Relaxed structures from a DFT study of an O vacancy near the interface of amorphous HfO2 on amorphous In3GaZn2O8

They can include metastable forms and reference structures, such as a clean host or a free molecule. Learned potentials proposed many of the starting structures, and made any amorphous part.

A periodic cell (Ga10Hf40In30O159Zn20), relaxed in r2SCAN:
259
Lattice="11 0 0 0 11 0 0 0 26.6804" pbc="T T T"
O 7.77 0.785 0.066
O 6.086 8.485 0.14
In 1.663 9.262 0.227
O 4.318 5.681 0.311
O 4.857 0.092 0.524
O 3.41 8.216 0.647
Ga 0.769 4.068 0.766
O 10.434 5.411 0.896
In 9.592 1.756 0.955
Zn 4.875 1.968 1.06
O 0.34 7.785 1.118
O 6.945 5.248 1.448
Zn 6.805 7.253 1.528
O 8.734 7.422 1.617
In 9.799 9.296 1.829
O 0.468 2.602 1.92
In 4.68 9.486 1.905
O 0.767 10.213 1.91
Zn 7.13 0.523 2.03
O 1.868 5.018 2.021
In 3.616 6.431 2.096
In 8.839 5.227 2.339
O 9.074 0.192 2.401
In 1.757 0.987 2.37
O 3.455 2.205 2.413
Ga 0.696 6.455 2.419
O 6.191 2.226 2.63
Zn 5.911 4.117 2.595
O 9.011 3.118 2.718
O 5.295 7.595 2.762
O 3.148 10.429 3.072
O 2.105 7.326 3.258
O 5.932 10.582 3.279
Zn 2.967 3.791 3.419
O 4.523 5.015 3.521
Zn 4.476 0.94 3.714
O 10.478 5.853 3.66
O 10.354 9.031 3.931
In 1.611 9.204 3.867
Zn 7.68 2.38 3.988
In 10.893 3.442 3.994
O 0.621 1.292 4.241
O 7.83 5.582 4.212
In 9.915 0.055 4.564
In 5.712 6.585 4.7
In 9.222 7.351 4.706
O 7.257 8.068 4.838
O 1.795 3.793 4.944
O 7.983 0.677 4.953
O 3.563 1.375 5.336
In 6.655 9.937 5.269
O 7.012 3.075 5.691
O 9.736 3.689 5.67
O 3.832 6.872 5.772
Ga 8.028 4.648 5.861
O 1.881 9.112 5.914
In 1.581 1.446 6.184
In 2.59 5.231 6.289
O 4.749 9.71 6.278
O 6.278 5.483 6.374
O 10.748 0.12 6.529
O 9.848 8.023 6.571
Ga 3.432 8.423 6.661
Ga 4.258 0.439 6.772
Zn 5.461 3.571 6.882
In 7.615 1.422 6.992
Zn 0.298 9.227 7.006
O 7.446 10.343 7.197
O 5.543 1.56 7.417
O 8.767 5.381 7.443
O 0.964 5.603 7.47
O 3.782 4.166 7.558
In 10.519 4.043 7.69
O 2.734 0.423 7.781
Ga 9.105 7.125 7.949
O 0.855 2.372 7.953
O 9.065 2.347 8.109
Zn 6.445 6.039 8.177
O 3.024 8.121 8.483
In 10.361 0.628 8.565
O 6.35 4.056 8.803
O 7.513 7.6 8.778
O 0.553 9.783 8.901
Zn 1.365 6.696 9.022
In 7.04 9.721 9.112
O 10.363 7.059 9.294
Zn 5.387 1.302 9.403
Zn 2.111 2.122 9.406
In 2.663 10.03 9.416
In 4.362 4.456 9.597
O 4.893 10.389 9.629
O 7.262 1.153 9.703
O 9.095 10.048 9.736
In 8.018 3.359 9.781
O 10.031 4.285 9.821
O 5.332 6.402 9.793
O 4.001 2.455 9.933
O 2.678 5.653 10.189
Ga 10.534 8.813 10.288
O 10.444 1.254 10.525
In 3.72 7.426 10.588
O 2.307 0.556 10.748
Ga 9.783 5.951 10.809
O 1.283 7.889 10.754
In 6.985 7.103 11.062
In 8.547 0.576 11.243
O 1.661 3.04 11.213
O 7.991 5.293 11.189
O 6.599 9.133 11.154
O 9.151 7.699 11.366
In 10.617 3.083 11.623
O 3.469 9.161 11.648
Ga 5.096 10.138 11.605
Zn 0.76 0.41 11.842
O 8.499 2.705 11.786
In 3.578 1.963 11.976
O 4.066 4.11 12.104
In 2.066 4.888 12.085
O 10.858 9.707 12.084
O 10.883 5.282 12.188
O 5.435 0.898 12.262
O 5.303 6.85 12.51
In 1.429 8.379 12.794
Zn 8.107 4.262 12.914
O 8.081 10.708 13.034
In 9.165 8.822 13.134
O 10.841 1.53 13.169
Ga 5.015 5.18 13.219
O 2.307 6.516 13.449
O 2.647 1.019 13.619
O 5.206 9.864 13.697
O 6.431 4.168 13.771
O 10.73 7.595 13.935
O 1.251 3.937 13.958
Zn 5.837 8.039 14.008
O 7.708 7.726 14.062
Hf 6.392 0.407 14.21
O 9.282 4.666 14.396
Hf 0.099 5.678 14.376
Zn 3.406 10.389 14.405
Zn 9.812 0.741 14.68
Hf 1.207 2.076 14.691
O 2.27 8.802 14.75
O 4.373 5.33 14.99
O 5.251 1.957 15.073
O 8.128 0.385 15.4
Hf 3.159 6.973 15.374
O 0.529 10.991 15.404
Zn 8.332 6.744 15.535
O 10.44 2.436 15.691
Hf 5.87 3.922 15.727
O 4.907 8.01 15.729
O 1.553 5.869 15.944
O 2.499 2.403 16.243
O 5.871 10.776 16.196
O 7.545 2.807 16.333
O 10.05 5.997 16.264
Hf 9.286 3.918 16.383
O 7.032 5.443 16.367
O 3.175 10.724 16.39
Hf 1.371 9.765 16.665
Hf 4.386 1.26 16.818
O 7.671 7.946 17.061
Hf 7.861 0.924 17.301
O 4.729 3.441 17.346
O 2.544 7.83 17.34
O 10.853 8.296 17.349
Hf 5.867 8.964 17.265
O 0.146 4.116 17.608
Hf 0.63 6.407 17.678
O 9.589 10.688 17.661
Hf 2.012 3.301 17.933
O 8.666 4.637 18.207
O 5.99 1.311 18.287
Hf 7.116 6.011 18.34
Hf 9.1 8.819 18.316
O 9.223 2.034 18.353
O 5.327 7.324 18.404
O 7.307 10.078 18.491
O 1.395 10.623 18.524
O 3.398 1.888 18.687
O 2.213 5.172 18.745
O 4.662 9.807 18.781
O 0.878 2.1 19.096
Hf 3.53 8.078 19.192
Hf 10.509 0.519 19.309
Hf 5.24 3.003 19.412
Hf 10.075 3.65 19.429
O 6.102 4.766 19.42
O 10.69 5.861 19.529
O 8.375 7.182 19.477
O 1.474 7.707 19.764
O 10.155 9.398 19.944
Hf 2.627 0.566 20.075
Hf 6.236 10.992 20.126
O 6.81 2.242 20.512
Hf 1.546 5.765 20.64
O 3.69 6.642 20.61
O 8.729 4.468 20.733
O 4.572 1.051 20.756
O 9.9 1.947 20.774
O 2.975 9.585 20.765
O 0.764 0.115 21.023
O 0.538 3.995 21.024
O 8.012 10.855 21.007
O 4.3 3.705 21.104
Hf 9.319 6.335 21.138
Hf 0.749 9.037 21.235
O 2.343 1.934 21.634
O 5.859 9.614 21.666
Hf 7.502 3.416 21.944
O 0.122 6.972 21.918
Hf 0.406 2.14 22.073
O 8.032 7.609 22.06
Hf 4.43 5.527 22.154
O 6.439 5.128 22.399
O 2.31 5.658 22.517
Hf 7.99 9.581 22.478
Hf 4.115 2.197 22.639
Hf 4.061 9.189 22.63
O 10.086 9.399 22.734
O 2.011 8.58 22.874
O 3.978 0.12 23.144
O 8.899 5.371 23.065
O 6.161 2.328 23.229
O 4.881 7.316 23.2
O 8.783 2.632 23.339
O 4.075 4.113 23.595
O 0.547 0.667 23.7
Hf 7.264 6.551 23.736
O 0.379 3.239 23.801
Hf 1.361 6.881 23.802
O 7.151 8.597 24.24
O 8.47 10.901 24.19
O 3.194 1.987 24.592
Hf 9.691 4.203 24.571
Hf 10.41 10.233 24.587
Hf 7.419 1.739 24.704
O 3.948 9.19 24.801
O 6.053 0.194 24.88
O 10.961 5.887 24.916
O 2.863 6.357 25.018
O 5.824 5.866 25.06
Hf 4.027 0.179 25.241
O 0.474 8.488 25.209
Hf 1.098 1.864 25.292
O 8.418 6.216 25.448
O 8.038 3.453 25.607
Hf 3.792 4.258 25.555
Hf 4.516 7.364 25.605
Hf 7.24 9.834 25.832
O 10.667 0.563 26.135
O 2.214 0.197 26.221
O 10.567 3.11 26.202
O 9.178 9.141 26.23
O 5.289 3.102 26.25
O 2.097 3.523 26.286
Zn 6.702 4.643 26.325
Hf 9.996 7.098 26.303

A periodic cell (Ga10Hf40In30O159Zn20, charge +1, net moment 1 μB), relaxed in r2SCAN:
259
Lattice="11 0 0 0 11 0 0 0 26.6804" pbc="T T T"
O 7.776 0.796 0.087
O 6.085 8.49 0.161
In 1.664 9.27 0.223
O 4.329 5.692 0.322
O 4.911 0.09 0.542
O 3.405 8.223 0.658
Ga 0.772 4.078 0.767
O 10.436 5.42 0.909
In 9.591 1.762 0.953
Zn 4.889 1.971 1.059
O 0.336 7.795 1.125
O 6.958 5.249 1.453
Zn 6.806 7.251 1.531
O 8.732 7.434 1.666
In 9.798 9.304 1.82
O 0.479 2.612 1.933
In 4.69 9.482 1.904
O 0.766 10.208 1.925
Zn 7.119 0.53 2.026
O 1.869 5.025 2.025
In 3.613 6.441 2.097
In 1.775 0.984 2.303
In 8.846 5.227 2.348
O 9.072 0.194 2.408
O 3.467 2.203 2.411
Ga 0.694 6.46 2.419
O 6.202 2.237 2.636
Zn 5.905 4.121 2.579
O 9.022 3.115 2.724
O 5.293 7.596 2.773
O 3.149 10.432 3.054
O 2.1 7.332 3.261
O 5.93 10.59 3.29
Zn 2.973 3.793 3.403
O 4.528 5.017 3.516
Zn 4.458 0.928 3.72
O 10.48 5.864 3.665
In 1.608 9.215 3.845
O 10.346 9.043 3.93
Zn 7.682 2.384 3.994
In 10.911 3.421 3.989
O 0.641 1.261 4.224
O 7.842 5.585 4.218
In 9.914 0.063 4.552
In 5.713 6.587 4.701
In 9.22 7.352 4.691
O 7.261 8.075 4.819
O 1.802 3.804 4.921
O 7.988 0.676 4.955
O 3.559 1.359 5.345
In 6.656 9.937 5.268
O 7.022 3.071 5.697
O 9.746 3.667 5.653
O 3.826 6.873 5.759
Ga 8.039 4.642 5.859
O 1.875 9.131 5.889
In 1.58 1.388 6.183
In 2.595 5.226 6.284
O 4.747 9.704 6.256
O 6.287 5.487 6.366
O 10.736 0.106 6.515
O 9.851 8.008 6.555
Ga 3.42 8.426 6.647
Ga 4.259 0.425 6.786
Zn 5.471 3.567 6.886
In 7.616 1.415 7.005
Zn 0.297 9.213 6.999
O 7.441 10.336 7.188
O 5.545 1.554 7.409
O 8.789 5.369 7.426
O 3.794 4.171 7.55
O 0.972 5.593 7.465
In 10.533 4.029 7.683
O 2.731 0.383 7.779
O 0.866 2.352 7.932
Ga 9.115 7.111 7.941
O 9.08 2.34 8.096
Zn 6.439 6.037 8.174
O 3.016 8.11 8.46
In 10.364 0.618 8.564
O 6.355 4.052 8.793
O 7.521 7.59 8.76
O 0.548 9.776 8.884
Zn 1.383 6.701 9.014
In 7.04 9.705 9.104
O 10.376 7.054 9.283
Zn 5.394 1.299 9.407
Zn 2.106 2.106 9.404
In 2.662 9.998 9.436
In 4.363 4.45 9.598
O 4.91 10.385 9.608
O 7.273 1.161 9.682
O 9.091 10.047 9.721
In 8.025 3.359 9.775
O 10.036 4.278 9.809
O 5.337 6.396 9.788
O 3.999 2.448 9.919
O 2.68 5.653 10.189
Ga 10.532 8.81 10.281
O 10.445 1.249 10.52
In 3.736 7.402 10.631
O 2.301 0.548 10.738
O 1.293 7.907 10.744
Ga 9.789 5.945 10.799
In 6.991 7.093 11.065
O 6.603 9.121 11.144
In 8.546 0.575 11.237
O 1.661 3.035 11.202
O 7.996 5.286 11.177
O 9.155 7.694 11.351
In 10.618 3.078 11.624
O 3.477 9.171 11.618
Ga 5.108 10.137 11.596
Zn 0.76 0.407 11.845
O 8.499 2.702 11.777
In 3.578 1.958 11.968
O 4.069 4.107 12.089
In 2.064 4.879 12.085
O 10.848 9.705 12.075
O 5.439 0.898 12.244
O 10.883 5.277 12.178
O 5.283 6.849 12.494
In 1.411 8.373 12.795
Zn 8.106 4.256 12.91
O 8.071 10.701 13.022
In 9.153 8.817 13.124
O 10.838 1.527 13.167
Ga 5.008 5.177 13.215
O 2.313 6.519 13.433
O 2.644 1.016 13.61
O 5.203 9.866 13.685
O 6.429 4.173 13.764
O 10.718 7.588 13.925
O 1.248 3.935 13.95
O 7.696 7.701 14.034
Zn 5.829 8.039 14.001
Hf 6.391 0.407 14.209
O 9.28 4.657 14.392
Hf 0.09 5.671 14.373
Zn 3.402 10.388 14.404
Zn 9.814 0.743 14.688
Hf 1.208 2.073 14.691
O 2.265 8.8 14.741
O 4.369 5.33 14.983
O 5.248 1.956 15.066
O 8.126 0.379 15.394
Hf 3.156 6.975 15.37
O 0.532 10.994 15.406
Zn 8.322 6.745 15.529
O 10.442 2.439 15.692
Hf 5.869 3.921 15.723
O 4.904 8.012 15.722
O 1.546 5.872 15.937
O 2.499 2.405 16.242
O 5.869 10.777 16.192
O 7.542 2.802 16.329
O 10.042 5.994 16.26
Hf 9.28 3.917 16.386
O 7.032 5.439 16.368
O 3.174 10.723 16.39
Hf 1.37 9.766 16.67
Hf 4.384 1.262 16.815
O 7.668 7.947 17.055
Hf 7.858 0.922 17.299
O 4.734 3.441 17.345
O 2.541 7.83 17.339
Hf 5.864 8.963 17.264
O 10.849 8.294 17.35
O 0.139 4.118 17.612
Hf 0.623 6.404 17.673
O 9.587 10.687 17.663
Hf 2.004 3.301 17.933
O 8.661 4.636 18.214
O 5.986 1.309 18.288
Hf 7.11 6.009 18.341
Hf 9.096 8.819 18.317
O 9.219 2.034 18.355
O 5.322 7.321 18.399
O 7.302 10.077 18.49
O 1.392 10.622 18.529
O 3.395 1.892 18.689
O 2.208 5.171 18.747
O 4.661 9.804 18.787
O 0.874 2.1 19.101
Hf 3.529 8.076 19.192
Hf 10.502 0.52 19.312
Hf 5.236 3.003 19.41
Hf 10.069 3.652 19.434
O 6.103 4.765 19.43
O 10.688 5.864 19.535
O 8.367 7.184 19.48
O 1.476 7.709 19.77
O 10.152 9.397 19.948
Hf 2.621 0.57 20.076
Hf 6.229 10.99 20.125
O 6.804 2.24 20.514
Hf 1.543 5.767 20.64
O 3.691 6.643 20.615
O 4.566 1.05 20.762
O 9.894 1.949 20.78
O 8.732 4.475 20.75
O 2.97 9.589 20.774
O 0.758 0.12 21.03
O 0.536 3.995 21.032
O 8.006 10.852 21.007
O 4.305 3.707 21.113
Hf 9.315 6.346 21.139
Hf 0.748 9.04 21.234
O 2.341 1.936 21.64
O 5.853 9.619 21.679
Hf 7.488 3.421 21.937
O 0.119 6.979 21.924
Hf 0.403 2.144 22.072
O 8.024 7.619 22.068
Hf 4.428 5.53 22.157
O 6.438 5.14 22.405
O 2.307 5.663 22.521
Hf 7.979 9.59 22.484
Hf 4.11 2.199 22.641
Hf 4.052 9.199 22.635
O 10.077 9.408 22.747
O 2.005 8.587 22.885
O 8.901 5.392 23.085
O 3.978 0.125 23.163
O 6.156 2.337 23.236
O 4.864 7.326 23.223
O 8.773 2.646 23.341
O 4.067 4.115 23.602
O 0.559 0.665 23.721
Hf 7.263 6.56 23.743
O 0.375 3.237 23.812
Hf 1.359 6.884 23.799
O 8.464 10.913 24.208
O 7.144 8.606 24.258
O 3.189 1.986 24.605
Hf 9.693 4.205 24.568
Hf 10.404 10.243 24.588
Hf 7.414 1.755 24.706
O 3.928 9.203 24.825
O 6.049 0.21 24.894
O 10.956 5.897 24.926
O 2.857 6.361 25.033
O 5.816 5.863 25.061
O 0.47 8.504 25.223
Hf 4.033 0.187 25.257
Hf 1.105 1.873 25.302
O 8.405 6.232 25.474
O 8.052 3.454 25.624
Hf 3.8 4.268 25.559
Hf 4.511 7.368 25.601
Hf 7.232 9.844 25.844
O 10.688 0.561 26.159
O 10.573 3.115 26.217
O 2.249 0.243 26.321
O 5.299 3.108 26.256
O 2.104 3.534 26.295
Zn 6.717 4.659 26.321
Hf 9.997 7.101 26.308
O 9.17 9.15 26.264

A periodic cell (Ga10Hf40In30O159Zn20, charge +2), relaxed in r2SCAN:
259
Lattice="11 0 0 0 11 0 0 0 26.6804" pbc="T T T"
O 7.787 0.819 0.088
O 6.082 8.504 0.174
In 1.658 9.273 0.213
O 4.342 5.72 0.336
O 4.992 0.1 0.557
O 3.398 8.24 0.666
Ga 0.766 4.1 0.764
O 10.419 5.426 0.913
In 9.589 1.772 0.952
Zn 4.926 1.991 1.075
O 0.327 7.804 1.126
O 6.984 5.257 1.449
Zn 6.803 7.245 1.523
O 8.723 7.449 1.68
In 9.772 9.314 1.798
O 0.507 2.615 1.927
In 4.707 9.484 1.893
O 0.729 10.218 1.908
Zn 7.092 0.557 2.022
O 1.865 5.059 2.002
In 1.822 0.979 2.111
In 3.599 6.47 2.105
O 9.043 0.198 2.402
O 3.496 2.197 2.42
In 8.856 5.223 2.369
Ga 0.685 6.476 2.425
O 6.261 2.29 2.605
Zn 5.906 4.154 2.568
O 9.059 3.109 2.735
O 5.294 7.61 2.771
O 3.13 10.438 2.977
O 2.081 7.369 3.258
O 5.897 10.629 3.304
Zn 2.983 3.804 3.362
O 4.532 5.037 3.502
O 10.46 5.913 3.664
Zn 4.366 0.877 3.758
In 1.556 9.265 3.766
O 10.303 9.065 3.911
Zn 7.682 2.417 4.004
In 10.949 3.349 3.997
O 0.649 1.209 4.204
O 7.832 5.586 4.226
In 9.881 0.08 4.518
In 5.707 6.605 4.701
In 9.201 7.363 4.674
O 1.801 3.906 4.836
O 7.256 8.105 4.775
O 7.968 0.695 4.949
In 6.639 9.956 5.255
O 3.511 1.316 5.392
O 9.749 3.642 5.622
O 7.018 3.092 5.712
O 3.782 6.915 5.669
O 1.839 9.315 5.8
Ga 8.046 4.65 5.871
In 1.546 1.139 6.2
O 4.732 9.717 6.214
In 2.586 5.253 6.254
O 6.299 5.541 6.378
O 10.646 0.049 6.494
O 9.857 7.95 6.545
Ga 3.352 8.476 6.542
Ga 4.256 0.412 6.84
Zn 5.477 3.589 6.903
In 7.605 1.414 7.014
Zn 0.284 9.171 6.987
O 7.415 10.334 7.174
O 5.536 1.568 7.404
O 8.822 5.316 7.434
O 3.81 4.241 7.529
O 0.986 5.552 7.478
In 10.572 3.977 7.661
O 2.741 0.299 7.849
O 0.867 2.257 7.89
Ga 9.143 7.05 7.948
O 9.088 2.334 8.076
Zn 6.35 6.071 8.199
O 2.873 8.098 8.277
In 10.333 0.594 8.556
O 6.332 4.088 8.799
O 7.537 7.553 8.754
O 0.504 9.774 8.849
Zn 1.474 6.736 8.988
In 7.023 9.663 9.084
Zn 2.139 1.961 9.344
O 10.419 7.037 9.282
Zn 5.394 1.291 9.414
In 2.646 9.81 9.514
In 4.318 4.467 9.592
O 4.96 10.363 9.591
O 7.278 1.205 9.653
O 9.055 10.037 9.708
In 8.02 3.376 9.75
O 10.053 4.253 9.791
O 3.99 2.445 9.889
O 5.284 6.431 9.854
O 2.654 5.668 10.245
Ga 10.518 8.812 10.257
O 10.432 1.209 10.513
O 2.317 0.469 10.725
O 1.347 8.042 10.705
Ga 9.815 5.921 10.781
In 7.023 7.077 11.028
In 3.772 7.217 11.116
In 8.513 0.568 11.22
O 1.666 2.971 11.193
O 8.02 5.268 11.165
O 6.657 9.108 11.165
O 9.179 7.674 11.338
In 10.614 3.042 11.577
O 3.545 9.172 11.632
Ga 5.157 10.13 11.574
Zn 0.766 0.4 11.831
O 8.499 2.692 11.754
In 3.575 1.92 11.935
O 4.079 4.09 12.082
In 2.048 4.802 12.112
O 10.819 9.71 12.079
O 5.452 0.889 12.23
O 10.887 5.25 12.178
O 5.411 6.792 12.566
In 1.377 8.384 12.792
Zn 8.081 4.218 12.894
O 8.08 10.72 13.028
In 9.149 8.816 13.105
O 10.856 1.531 13.158
O 2.607 6.616 13.205
Ga 5.016 5.115 13.252
O 2.654 1.013 13.605
O 5.232 9.863 13.704
O 6.429 4.11 13.795
O 10.739 7.531 13.876
O 1.263 3.959 13.973
Zn 5.885 8.055 14.04
O 7.743 7.725 14.085
Hf 6.398 0.414 14.219
O 9.225 4.618 14.404
Hf 0.001 5.617 14.367
Zn 3.413 10.381 14.383
Zn 9.812 0.746 14.664
Hf 1.215 2.06 14.691
O 2.258 8.794 14.716
O 4.357 5.308 15
O 5.234 1.941 15.091
Hf 3.183 6.996 15.333
O 8.134 0.388 15.399
O 0.539 10.997 15.405
Zn 8.305 6.736 15.573
O 10.449 2.444 15.677
O 4.916 8.007 15.734
Hf 5.856 3.904 15.758
O 1.518 5.948 15.836
O 5.891 10.773 16.215
O 2.496 2.382 16.251
O 10.02 5.966 16.26
O 7.524 2.79 16.358
Hf 9.266 3.885 16.411
O 7.008 5.434 16.393
O 3.184 10.696 16.377
Hf 1.373 9.763 16.672
Hf 4.383 1.236 16.833
O 7.667 7.941 17.081
Hf 7.856 0.906 17.307
O 2.549 7.824 17.327
O 10.85 8.28 17.348
Hf 5.87 8.966 17.288
O 4.707 3.435 17.371
O 0.16 4.123 17.599
Hf 0.636 6.39 17.637
O 9.586 10.68 17.671
Hf 2.026 3.295 17.938
O 8.665 4.637 18.228
O 5.986 1.304 18.306
O 9.24 2.046 18.328
Hf 9.106 8.811 18.33
Hf 7.104 6.006 18.364
O 5.323 7.32 18.418
O 7.305 10.07 18.512
O 1.396 10.622 18.529
O 3.396 1.874 18.699
O 2.21 5.188 18.725
O 4.652 9.808 18.793
O 0.883 2.107 19.104
Hf 3.527 8.076 19.192
Hf 10.513 0.526 19.306
Hf 5.231 2.994 19.427
Hf 10.083 3.661 19.433
O 6.112 4.751 19.453
O 10.696 5.875 19.528
O 8.363 7.184 19.497
O 1.485 7.725 19.781
O 10.156 9.399 19.957
Hf 2.625 0.568 20.09
Hf 6.234 10.998 20.141
O 6.808 2.238 20.524
Hf 1.546 5.778 20.629
O 3.688 6.637 20.616
O 4.567 1.058 20.781
O 9.9 1.955 20.769
O 8.751 4.479 20.764
O 2.975 9.595 20.792
O 0.757 0.127 21.035
O 0.547 3.999 21.032
O 8.008 10.86 21.022
O 4.302 3.714 21.127
Hf 9.319 6.356 21.142
Hf 0.749 9.046 21.241
O 2.34 1.939 21.651
O 5.851 9.63 21.698
Hf 7.478 3.442 21.932
O 0.12 6.989 21.927
Hf 0.402 2.153 22.068
O 8.027 7.63 22.082
Hf 4.418 5.538 22.167
O 6.431 5.163 22.408
O 2.3 5.671 22.525
Hf 7.971 9.599 22.496
Hf 4.044 9.22 22.649
Hf 4.104 2.208 22.654
O 10.074 9.417 22.762
O 2 8.598 22.901
O 8.894 5.408 23.095
O 3.98 0.14 23.192
O 6.151 2.36 23.242
O 4.838 7.348 23.247
O 8.768 2.663 23.336
O 4.054 4.121 23.617
O 0.57 0.671 23.736
Hf 7.258 6.575 23.748
O 0.368 3.245 23.817
Hf 1.358 6.89 23.797
O 8.459 10.929 24.22
O 7.129 8.622 24.274
O 3.17 1.982 24.622
Hf 9.685 4.22 24.565
Hf 10.398 10.258 24.59
Hf 7.413 1.776 24.7
O 6.041 0.235 24.895
O 10.949 5.912 24.933
O 3.895 9.233 24.862
O 2.849 6.371 25.049
O 5.804 5.871 25.06
O 0.468 8.528 25.235
Hf 4.043 0.21 25.286
Hf 1.101 1.904 25.299
O 8.392 6.246 25.485
O 8.055 3.467 25.628
Hf 3.802 4.296 25.573
Hf 4.504 7.384 25.601
Hf 7.22 9.869 25.854
O 10.717 0.569 26.176
O 10.568 3.127 26.225
O 5.295 3.124 26.264
O 2.103 3.555 26.3
Zn 6.722 4.677 26.315
Hf 9.988 7.106 26.316
O 9.159 9.169 26.279
O 2.294 0.315 26.475
